Relaxed surfaces of VAs5K18S24 (P-4)

Miller indices refer to the conventional cell with roughly a = 7.7 Å, c = 23.9 Å. A slab's termination, or an adsorbate's site, needn't be the most stable one. Unless it was free, the lattice is the bulk crystal's, which may come from another functional.

A (103) slab (10 As, 36 K, 48 S and 2 V atoms), relaxed in r2SCAN with the first 24 atoms held:
96
Lattice="7.5944 0 0 0 32.7842 0 0 0 26.4927" pbc="T T F"
S 2.363 27.845 12.147
S 2.363 5.989 12.151
S 2.357 16.919 12.153
S 6.522 0.273 12.41
S 6.522 11.205 12.412
S 6.56 22.114 12.402
K 0 19.078 12.748
K 0 8.162 12.76
K 0 30.016 12.757
K 0 3.198 13.243
K 3.797 8.664 13.244
K 3.797 19.59 13.243
K 0 25.045 13.233
K 3.797 30.516 13.241
K 0 14.135 13.252
K 3.797 3.698 13.726
K 3.797 14.63 13.73
K 3.797 25.563 13.734
S 2.724 0.657 14.074
S 2.728 11.588 14.076
S 2.725 22.517 14.068
S 6.161 5.872 14.335
S 6.162 27.724 14.332
S 6.155 16.785 14.374
K 3.686 2.795 8.325
K 3.69 13.718 8.329
K 3.628 24.64 8.334
K 3.792 8.854 8.442
K 3.778 19.776 8.447
K 3.803 30.711 8.444
S 2.966 5.796 8.602
S 2.972 16.715 8.606
S 2.974 27.659 8.594
S 5.918 0.388 8.885
S 5.918 11.311 8.887
S 5.874 22.24 8.93
K 0.082 5.415 9.893
K 0.082 16.325 9.882
K 0.095 27.27 9.889
S 1.276 9.692 10.222
S 1.256 20.662 10.174
S 1.277 31.55 10.218
S 1.03 2.284 10.3
S 1.03 13.21 10.301
S 0.982 24.124 10.28
As 7.476 0.425 10.422
As 7.475 11.352 10.425
V 7.454 22.28 10.418
As 3.875 5.79 10.593
As 3.876 16.716 10.599
As 3.876 27.641 10.588
S 5.271 7.453 10.683
S 5.275 18.378 10.685
S 5.276 29.299 10.685
S 5 3.936 10.848
S 4.998 25.783 10.839
S 4.999 14.861 10.854
K 3.704 0.802 11.178
K 3.704 11.731 11.18
K 3.698 22.668 11.186
K 7.5 0.13 15.306
K 7.507 11.046 15.306
K 7.485 21.982 15.304
S 1.205 7.925 15.638
S 1.156 18.851 15.602
S 1.203 29.776 15.636
S 1.473 4.409 15.805
S 1.468 15.386 15.765
S 1.47 26.258 15.803
As 0.078 6.072 15.894
V 0.071 17.01 15.897
As 0.077 27.923 15.892
As 3.677 0.509 16.063
As 3.687 11.447 16.062
As 3.666 22.358 16.063
S 4.824 9.581 16.192
S 4.815 20.499 16.199
S 4.824 31.433 16.188
S 5.073 2.168 16.265
S 5.096 13.097 16.258
S 5.056 24.019 16.278
K 3.88 6.447 16.593
K 3.867 17.396 16.584
K 3.878 28.299 16.593
S 2.118 0.55 17.599
S 2.128 11.497 17.599
S 2.101 22.397 17.595
S 6.763 6.07 17.885
S 6.769 17.002 17.864
S 6.762 27.919 17.882
K 7.588 3.008 18.046
K 0.029 13.957 18.021
K 7.581 24.858 18.043
K 7.486 9.073 18.161
K 7.488 19.989 18.153
K 7.483 30.92 18.157

A (103) slab (10 As, 36 K, 48 S and 2 V atoms), relaxed in r2SCAN with the first 27 atoms held:
96
Lattice="7.5944 0 0 0 32.7842 0 0 0 26.0078" pbc="T T F"
K 3.797 6.15 11.003
K 3.797 17.081 11.005
K 3.797 28.019 11.015
S 2.363 0.338 12.154
S 2.363 11.267 12.159
S 2.357 22.197 12.16
S 6.522 5.551 12.417
S 6.522 16.483 12.42
S 6.56 27.391 12.41
K 0 2.509 12.765
K 0 13.44 12.767
K 0 24.355 12.755
K 3.797 3.01 13.248
K 0 30.322 13.241
K 0 8.476 13.25
K 3.797 13.941 13.252
K 0 19.413 13.259
K 3.797 24.868 13.25
K 3.797 8.976 13.733
K 3.797 19.908 13.738
K 3.797 30.84 13.742
S 2.724 5.935 14.082
S 2.728 16.866 14.084
S 2.725 27.794 14.075
S 6.162 0.218 14.339
S 6.161 11.15 14.343
S 6.155 22.062 14.382
K 2.784 8.389 7.974
K 2.782 19.324 7.969
K 2.676 30.25 8.031
K 7.334 2.525 8.386
K 3.6 3.407 8.379
K 7.347 13.445 8.395
K 3.607 14.327 8.392
K 7.377 24.407 8.449
K 3.593 25.253 8.429
S 2.297 0.492 8.511
S 2.312 11.402 8.515
S 2.31 22.332 8.525
S 6.048 5.383 8.746
S 6.055 16.302 8.751
S 6.01 27.191 8.849
S 0.908 7.536 10.201
S 4.578 9.214 10.234
S 0.914 18.458 10.202
S 4.567 20.135 10.24
S 4.577 31.08 10.208
S 1.389 4.074 10.305
S 1.395 14.999 10.316
S 0.83 29.422 10.271
As 3.541 0.199 10.366
S 5.079 1.767 10.378
As 3.55 11.121 10.377
S 5.093 12.683 10.385
As 3.551 22.049 10.385
S 5.105 23.598 10.394
S 1.416 25.977 10.381
As 7.449 5.648 10.475
As 7.453 16.573 10.48
K 7.374 21.347 10.534
V 7.457 27.505 10.49
K 7.378 10.438 10.554
K 7.367 32.329 10.576
S 1.447 2.136 15.364
S 1.447 13.07 15.364
S 1.432 24.001 15.353
S 5.664 7.34 15.635
S 5.657 29.21 15.639
S 1.543 9.613 15.668
S 5.654 18.284 15.663
S 1.558 20.584 15.651
S 1.537 31.461 15.668
As 0.219 0.396 15.821
As 0.22 11.329 15.822
V 0.233 22.265 15.802
S 5.054 3.901 15.855
As 4.074 5.841 15.858
S 5.044 14.838 15.868
As 4.066 16.779 15.868
S 5.071 25.764 15.855
As 4.08 27.698 15.852
K 0.375 4.982 16.091
K 0.364 15.907 16.09
K 0.383 26.844 16.071
K 4.044 22.862 16.814
K 4.017 1.009 16.853
K 4.015 11.931 16.854
S 2.905 6.191 17.615
S 2.885 17.118 17.622
S 2.907 28.039 17.608
S 7.008 0.486 17.797
S 7.01 11.419 17.798
S 7.072 22.344 17.771
K 0.075 8.305 17.987
K 0.167 19.228 17.971
K 0.073 30.162 17.993

A (100) slab (10 As, 36 K, 48 S and 2 V atoms), relaxed in r2SCAN with the first 36 atoms held:
96
Lattice="7.5944 0 0 0 23.5739 0 0 0 29.8312" pbc="T T F"
K 3.797 0 13.016
K 0 3.227 13.016
As 3.797 3.923 13.016
K 0 7.16 13.016
K 3.797 7.855 13.016
K 0 11.091 13.016
As 3.797 11.787 13.016
K 0 15.021 13.016
K 3.797 15.718 13.016
K 0 18.937 13.016
As 3.797 19.651 13.016
K 0 22.862 13.016
S 2.363 5.174 14.086
S 2.363 13.036 14.089
S 2.357 20.896 14.089
S 4.87 2.678 14.457
S 4.87 10.538 14.45
S 4.867 18.4 14.45
S 1.034 1.231 15.374
S 1.073 9.105 15.38
S 1.073 16.968 15.381
S 6.162 6.606 15.741
S 6.161 14.469 15.741
S 6.155 22.343 15.779
V 0 0 16.813
K 3.797 0.712 16.813
K 0 3.916 16.813
K 3.797 4.636 16.813
As 0 7.856 16.813
K 3.797 8.553 16.813
K 0 11.787 16.813
K 3.797 12.483 16.813
As 0 15.718 16.813
K 3.797 16.414 16.813
K 0 19.658 16.813
K 3.797 20.347 16.813
S 0.924 9.332 7.928
S 0.923 17.209 7.935
S 0.907 1.455 7.984
S 6.2 6.62 8.204
S 6.199 14.494 8.199
S 6.178 22.372 8.257
K 3.774 8.587 9.034
K 3.773 16.453 9.033
K 3.775 0.733 9.096
V 7.55 0.084 9.301
K 3.744 4.833 9.296
As 7.554 7.949 9.264
K 3.749 12.688 9.301
As 7.553 15.819 9.264
K 3.735 20.531 9.301
K 7.524 3.999 9.533
K 7.53 11.87 9.51
K 7.525 19.744 9.523
S 1.477 6.72 10.304
S 1.477 14.586 10.3
S 1.487 22.443 10.285
S 6.429 1.217 10.781
S 6.391 9.079 10.753
S 6.389 16.942 10.756
S 2.731 2.721 11.532
S 2.736 10.581 11.535
S 2.737 18.438 11.54
S 5.241 5.18 11.956
S 5.242 13.043 11.958
S 5.246 20.903 11.955
S 1.466 22.338 17.807
S 1.438 6.6 17.878
S 1.444 14.461 17.871
S 6.57 1.188 18.297
S 6.53 9.068 18.287
S 6.537 16.928 18.294
S 2.561 2.688 19.088
S 2.589 10.569 19.072
S 2.612 18.429 19.076
S 5.224 5.067 19.544
S 5.273 12.922 19.527
S 5.314 20.778 19.519
K 3.686 7.778 20.333
K 3.735 15.636 20.318
K 3.798 23.503 20.331
K 7.498 6.964 20.521
K 7.543 14.823 20.527
K 0.035 22.669 20.484
As 3.703 3.838 20.582
As 3.754 11.693 20.564
As 3.789 19.554 20.558
K 7.504 3.189 20.808
K 7.569 11.058 20.796
K 0.007 18.915 20.815
S 2.329 5.165 21.618
S 2.399 13.018 21.628
S 2.442 20.885 21.626
S 4.718 10.306 21.896
S 4.747 18.166 21.894
S 4.655 2.483 21.95

A (001) slab (5 As, 18 K, 24 S and 1 V atoms), relaxed in r2SCAN with the first 28 atoms held:
48
Lattice="7.5944 0 0 0 7.5944 0 0 0 37.6866" pbc="T T F"
K 3.797 0 12.262
As 0 0 12.958
K 3.797 3.797 12.957
K 0 3.797 13.655
S 6.161 1.073 14.207
S 1.434 6.522 14.207
S 2.363 2.724 15.64
S 5.231 4.87 15.64
K 3.797 0 16.193
K 0 0 16.889
As 3.797 3.797 16.889
K 0 3.797 17.585
S 4.87 2.363 18.138
S 2.724 5.231 18.138
S 1.073 1.434 19.571
S 6.522 6.161 19.571
K 3.797 0 20.123
As 0 0 20.82
K 3.797 3.797 20.821
K 0 3.797 21.516
S 6.162 1.073 22.07
S 1.433 6.522 22.07
S 2.363 2.728 23.502
S 5.231 4.867 23.502
K 3.797 0 24.04
K 0 0 24.76
As 3.797 3.797 24.753
K 0 3.797 25.449
S 2.341 2.729 7.778
S 5.253 4.866 7.778
K 3.797 0 8.237
As 3.797 3.797 8.975
K 0 0 9.207
K 0 3.797 9.64
S 4.879 2.34 10.238
S 2.716 5.254 10.238
S 1.075 1.441 11.718
S 6.52 6.154 11.718
S 4.872 2.348 25.988
S 2.722 5.246 25.988
S 1.076 1.462 27.48
S 6.519 6.132 27.48
K 3.797 0 28.055
K 3.797 3.797 28.488
V 0 0 28.699
K 0 3.797 29.431
S 6.168 1.072 29.885
S 1.426 6.522 29.885

A (116) slab (20 As, 72 K, 96 S and 4 V atoms), relaxed in r2SCAN with the first 72 atoms held:
192
Lattice="10.7401 0 0 0 39.9234 0 0 0 28.2949" pbc="T T F"
K 2.685 2.883 11.985
K 8.055 9.538 11.986
K 2.685 16.193 11.988
K 8.055 22.849 11.99
K 2.685 29.509 11.999
K 8.055 36.16 11.995
K 0 0.305 13.008
As 5.37 0.305 13.008
S 5.115 4.792 13.048
K 0 6.96 13.01
As 5.37 6.96 13.01
S 5.625 11.447 13.05
K 0 13.615 13.012
As 5.37 13.615 13.011
K 0 20.276 13.02
As 5.37 20.271 13.015
S 5.656 24.784 13.049
K 0 26.922 13.01
V 5.37 26.922 13.01
S 5.11 31.403 13.049
K 0 33.568 12.999
As 5.37 33.572 13.005
S 5.625 38.061 13.045
S 5.112 18.104 13.05
S 7.119 27.879 13.834
S 7.142 1.248 13.865
S 3.598 7.903 13.867
S 7.142 14.559 13.87
S 3.593 21.217 13.866
S 3.6 34.519 13.862
K 8.055 4.382 14.034
K 2.685 11.036 14.034
K 8.055 17.683 14.024
K 2.685 24.334 14.02
K 8.055 30.994 14.029
K 2.685 37.65 14.032
S 0.255 3.319 14.126
S 10.485 9.974 14.128
S 0.258 16.627 14.13
S 0.26 29.937 14.122
S 10.485 36.586 14.124
S 3.598 0.836 14.167
S 7.142 7.491 14.168
S 3.599 14.147 14.17
S 7.147 20.796 14.173
S 10.454 23.272 14.155
S 3.621 27.417 14.172
S 7.141 34.103 14.167
K 2.685 5.204 15.157
K 8.055 11.859 15.159
K 2.685 18.515 15.161
K 8.055 25.175 15.17
K 2.685 31.826 15.166
K 8.055 38.473 15.156
S 10.485 0.458 16.219
As 0 2.626 16.181
K 5.37 2.626 16.181
S 0.255 7.113 16.221
As 0 9.281 16.182
K 5.37 9.281 16.183
S 10.482 13.77 16.221
As 0 15.937 16.186
K 5.37 15.942 16.191
S 0.286 20.45 16.22
V 0 22.588 16.181
K 5.37 22.588 16.181
S 10.48 27.069 16.22
As 0 29.238 16.176
K 5.37 29.234 16.17
S 0.255 33.727 16.216
As 0 35.894 16.179
K 5.37 35.894 16.179
S 9.957 3.941 7.685
S 0.791 10.597 7.691
S 9.94 17.24 7.687
S 0.773 23.902 7.703
S 10.054 30.553 7.701
S 0.784 37.2 7.687
K 10.701 0.383 7.774
K 0.046 7.04 7.774
K 10.688 13.693 7.77
K 0.016 20.344 7.786
K 0.057 33.69 7.765
K 0.065 27.03 7.875
As 10.621 4.006 9.74
As 0.12 10.661 9.744
As 10.62 17.308 9.737
As 0.121 37.273 9.743
As 0.143 23.962 9.768
V 10.616 30.644 9.758
K 6 4.746 10.022
S 1.646 5.264 10.037
K 4.734 11.402 10.023
S 9.093 11.918 10.037
K 6.005 18.048 10.027
S 1.65 18.564 10.017
K 4.792 24.705 10.032
K 5.955 31.368 10.037
K 4.745 38.012 10.021
S 9.095 38.53 10.035
S 9.134 25.241 10.092
S 1.594 31.924 10.083
S 0.383 1.964 10.309
S 10.358 8.618 10.311
S 0.384 15.269 10.309
S 10.368 21.922 10.333
S 10.362 35.232 10.316
S 0.363 28.639 10.381
K 8.133 1.591 10.84
K 2.608 8.243 10.84
K 8.134 14.895 10.842
K 2.623 21.525 10.815
K 8.119 28.201 10.826
K 2.626 34.862 10.838
S 8.949 31.357 10.944
S 5.094 1.011 10.957
S 8.999 4.774 10.989
S 5.647 7.666 10.959
S 1.739 11.428 10.997
S 5.095 14.322 10.96
S 9.007 18.088 10.991
S 5.657 20.974 10.963
S 1.795 24.71 10.99
S 5.093 27.631 10.986
S 5.658 34.287 10.959
S 1.743 38.049 10.986
S 1.876 23.4 16.839
S 8.83 3.395 16.907
S 1.908 10.053 16.912
S 8.829 16.705 16.914
S 8.833 30.014 16.903
S 1.909 36.667 16.909
K 2.598 0.153 17.139
K 2.594 13.465 17.145
K 8.15 19.971 17.094
K 2.595 26.811 17.111
K 8.139 6.775 17.158
K 8.135 33.379 17.154
S 5.264 5.69 17.421
S 5.448 12.323 17.436
S 5.217 18.982 17.378
S 5.448 25.655 17.381
S 5.248 32.316 17.405
S 5.456 38.957 17.418
S 1.604 3.248 17.509
S 9.128 9.897 17.514
S 1.601 16.551 17.516
S 9.142 23.162 17.548
S 1.599 29.862 17.505
S 9.129 36.511 17.512
K 8.055 27.158 18.339
K 8.059 0.496 18.373
K 2.68 7.125 18.417
K 8.071 13.747 18.396
K 2.719 20.433 18.424
K 2.678 33.749 18.432
S 6.506 16.322 19.298
S 6.457 3.011 19.407
V 5.789 18.346 19.389
S 6.444 29.622 19.362
As 5.775 31.686 19.449
As 5.801 5.082 19.467
S 4.305 9.667 19.486
As 4.877 11.763 19.483
S 4.414 23.028 19.542
As 4.893 25.152 19.452
S 4.32 36.312 19.483
As 4.901 38.407 19.472
K 9.716 4.069 19.66
K 1.003 10.705 19.658
K 9.649 17.407 19.692
K 1.184 23.955 19.671
K 9.712 30.685 19.663
K 1.028 37.345 19.656
S 3.131 12.905 20.14
S 7.439 19.556 20.127
S 3.122 26.265 20.085
S 3.155 39.548 20.138
S 7.524 6.244 20.171
S 7.497 32.845 20.167
K 7.319 22.63 20.302
S 4.091 18.453 20.664
S 4.113 5.336 20.789
S 6.528 12.155 20.838
S 6.535 25.67 20.772
S 4.085 31.898 20.769
S 6.566 38.799 20.806
K 6.652 35.622 21.184
K 6.563 8.957 21.268
K 4.609 15.3 21.339
K 4.429 2.129 21.375
K 4.536 28.653 21.405
